Relaxed structures: Pcca BiGaO3(001) on P21/c La2Si2O7(011)

3 cells of BiGaO3(001) on 1 of La2Si2O7(011), with [100] along [100]; the film is strained by +2.3% and +0.2% in the plane and −1.6% along its normal. The learned potential PET-MAD placed the film on the substrate, for up to three pairs of terminations. DFT then relaxed up to 6 Å on each side of the interface, with the rest of the substrate held and the rest of the film rigid, and the same atoms of each slab alone.

The strained slab of Pcca BiGaO3(001) alone (24 Bi, 24 Ga and 72 O atoms), relaxed in r2SCAN+rVV10:
120
Lattice="5.4243 0 0 -0.0936 15.7818 0 0 0 33.6" pbc="T T F"
O 1.487 1.026 7.192
O 1.456 6.287 7.192
O 1.424 11.547 7.19
Bi 2.561 4.8 8.178
Bi 2.53 10.061 8.178
Bi 2.499 15.32 8.178
Ga 0.499 1.712 8.537
Ga 0.467 6.973 8.537
Ga 0.437 12.233 8.536
O 0.622 3.518 8.834
O 0.59 8.78 8.833
O 0.559 14.04 8.833
O 4.434 0.732 9.068
O 4.402 5.994 9.068
O 4.372 11.253 9.068
O 1.715 0.781 9.808
O 1.684 6.042 9.808
O 1.652 11.302 9.809
O 3.298 3.559 10.254
O 3.266 8.82 10.254
O 3.235 14.08 10.254
Bi 5.181 4.545 10.568
Bi 5.149 9.805 10.569
Bi 5.118 15.065 10.569
Ga 2.608 1.99 10.926
Ga 2.577 7.251 10.926
Ga 2.546 12.511 10.926
O 1.118 2.591 11.902
O 1.087 7.852 11.902
O 1.056 13.112 11.902
O 3.859 1.114 11.966
O 3.827 6.375 11.966
O 3.796 11.635 11.966
Ga 5.222 1.874 13.002
Ga 5.191 7.134 13.002
Ga 5.16 12.395 13.002
Bi 2.491 4.503 13.262
Bi 2.46 9.764 13.262
Bi 2.429 15.024 13.262
O 0.639 0.455 13.855
O 4.378 3.288 13.857
O 0.607 5.716 13.855
O 4.347 8.549 13.857
O 0.576 10.976 13.855
O 4.315 13.81 13.857
O 3.352 0.456 14.884
O 1.665 3.288 14.881
O 3.321 5.716 14.884
O 1.633 8.549 14.881
O 3.29 10.977 14.884
O 1.602 13.809 14.881
Bi 5.203 4.503 15.478
Bi 5.172 9.763 15.478
Bi 5.141 15.024 15.478
Ga 2.509 1.873 15.737
Ga 2.477 7.134 15.737
Ga 2.446 12.394 15.737
O 1.154 1.139 16.802
O 3.865 2.605 16.798
O 1.123 6.4 16.802
O 3.834 7.866 16.798
O 1.092 11.661 16.802
O 3.803 13.127 16.798
Ga 5.221 1.874 17.86
Ga 5.19 7.135 17.86
Ga 5.159 12.395 17.86
Bi 2.49 4.503 18.123
Bi 2.459 9.764 18.123
Bi 2.428 15.024 18.123
O 4.402 0.445 18.718
O 0.613 3.305 18.716
O 4.371 5.706 18.718
O 0.582 8.565 18.716
O 4.34 10.967 18.718
O 0.55 13.826 18.716
O 1.692 0.445 19.745
O 3.327 3.303 19.746
O 1.66 5.706 19.745
O 3.296 8.564 19.746
O 1.629 10.967 19.745
O 3.265 13.824 19.746
Bi 5.204 4.507 20.341
Bi 5.172 9.768 20.341
Bi 5.141 15.028 20.341
Ga 2.51 1.874 20.603
Ga 2.479 7.135 20.603
Ga 2.448 12.395 20.603
O 1.134 2.636 21.622
O 1.103 7.896 21.622
O 1.072 13.157 21.622
O 3.837 1.16 21.698
O 3.806 6.421 21.698
O 3.774 11.681 21.698
Ga 5.324 1.762 22.688
Ga 5.293 7.023 22.688
Ga 5.262 12.283 22.688
Bi 2.471 4.465 23.031
Bi 2.44 9.726 23.031
Bi 2.409 14.987 23.031
O 0.603 0.184 23.328
O 0.572 5.444 23.328
O 0.54 10.705 23.328
O 4.415 2.967 23.799
O 4.383 8.228 23.799
O 4.352 13.488 23.799
O 1.694 3.005 24.527
O 1.663 8.266 24.527
O 1.632 13.527 24.527
O 3.343 0.237 24.772
O 3.312 5.497 24.772
O 3.281 10.758 24.772
Ga 3.189 2.039 25.072
Ga 3.158 7.3 25.072
Ga 3.127 12.56 25.072
Bi 5.279 4.215 25.423
Bi 5.248 9.476 25.423
Bi 5.217 14.737 25.423
O 4.154 2.753 26.424
O 4.123 8.013 26.424
O 4.091 13.274 26.424
